Relaxed surfaces of Ti4ScPd12Co3 (R3m)

Miller indices refer to the conventional cell with roughly a = 5.5 Å, c = 33.4 Å. A slab's termination, or an adsorbate's site, needn't be the most stable one. Unless it was free, the lattice is the bulk crystal's, which may come from another functional.

A (0001) slab (3 Co, 12 Pd, 1 Sc and 4 Ti atoms, net moment 3.7 μB), relaxed in r2SCAN with the first 4 atoms held:
20
Lattice="5.4694 0 0 -2.7347 4.7367 0 0 0 23.7249" pbc="T T F"
Ti 0 0 11.651
Pd 2.735 0.013 11.69
Pd 1.379 2.362 11.69
Pd 4.091 2.362 11.69
Pd -1.362 2.371 7.45
Pd 1.362 2.371 7.45
Pd 0 4.73 7.45
Ti 0 0 7.732
Ti 0 3.158 9.538
Co 1.401 0.809 9.571
Co 4.068 0.809 9.571
Co 2.735 3.118 9.571
Pd 0 1.583 13.924
Pd -1.364 3.945 13.924
Pd 1.364 3.945 13.924
Ti 2.735 1.579 14.196
Sc 0 0 16.192
Pd 2.735 0.018 16.268
Pd 1.383 2.359 16.268
Pd 4.086 2.359 16.268

A (0001) slab (3 Co, 12 Pd, 1 Sc and 4 Ti atoms, net moment 4.1 μB), relaxed in r2SCAN with the first 4 atoms held:
20
Lattice="5.4694 0 0 -2.7347 4.7367 0 0 0 23.7717" pbc="T T F"
Pd 0 1.573 12.082
Pd -1.372 3.95 12.082
Pd 1.372 3.95 12.082
Ti 2.735 1.579 12.227
Pd 2.735 0.002 7.454
Pd 1.369 2.368 7.454
Pd 4.101 2.368 7.454
Ti 0 0 7.718
Sc 0 3.158 9.621
Pd 1.373 0.793 9.799
Pd 4.097 0.793 9.799
Pd 2.735 3.152 9.799
Ti 0 0 14.245
Co -1.329 2.39 14.205
Co 1.329 2.39 14.205
Co 0 4.693 14.205
Ti 2.735 1.579 16.06
Pd 0 1.572 16.327
Pd -1.373 3.951 16.327
Pd 1.373 3.951 16.327

A (01-12) slab (9 Co, 36 Pd, 3 Sc and 12 Ti atoms, net moment 9.5 μB), relaxed in r2SCAN with the first 20 atoms held:
60
Lattice="5.4694 0 0 0 11.5638 0 0 0 27.6498" pbc="T T F"
Co 1.392 7.148 12.007
Co 4.078 7.148 12.007
Pd 2.735 4.888 12.206
Ti 0 5.029 12.24
Pd 1.368 2.462 12.333
Pd 4.101 2.462 12.333
Pd 0 0.007 12.439
Ti 2.735 0.145 12.495
Ti 0 8.931 13.348
Pd 2.735 8.972 13.346
Co 0 6.489 14.325
Ti 2.735 6.493 14.297
Pd 1.372 4.244 14.476
Pd 4.097 4.244 14.476
Sc 0 1.723 14.585
Pd 2.735 1.815 14.61
Pd 1.381 10.917 14.741
Pd 4.088 10.917 14.741
Pd 1.356 8.32 15.643
Pd 4.113 8.32 15.643
Pd 0 6.202 7.646
Pd 1.369 3.738 7.676
Pd 4.101 3.738 7.676
Pd 2.735 1.301 7.83
Ti 2.735 6.199 7.82
Co 1.378 8.377 7.904
Co 4.091 8.377 7.904
Ti 0 1.469 8.053
Pd 0 10.433 8.621
Ti 2.735 10.358 8.88
Co 2.735 7.749 9.827
Sc 2.735 3.023 9.914
Pd 1.361 5.493 9.931
Pd 4.109 5.493 9.931
Ti 0 7.728 9.854
Pd 0 3.106 10.022
Pd 1.348 0.662 10.178
Pd 4.121 0.662 10.178
Pd 1.374 9.626 11.061
Pd 4.095 9.626 11.061
Co 1.337 5.861 16.53
Co 4.133 5.861 16.53
Pd 0 3.572 16.735
Ti 2.735 3.678 16.797
Pd 1.367 1.146 16.928
Pd 4.102 1.146 16.928
Pd 2.735 10.282 17.02
Ti 0 10.399 17.176
Ti 2.735 7.643 17.881
Pd 0 7.711 17.895
Ti 0 5.233 18.683
Co 2.735 5.214 18.724
Pd 1.383 3.001 19.006
Pd 4.087 3.001 19.006
Sc 2.735 0.419 19.17
Pd 0 0.49 19.23
Pd 1.349 9.616 19.34
Pd 4.12 9.616 19.34
Pd 1.388 6.918 20.063
Pd 4.082 6.918 20.063
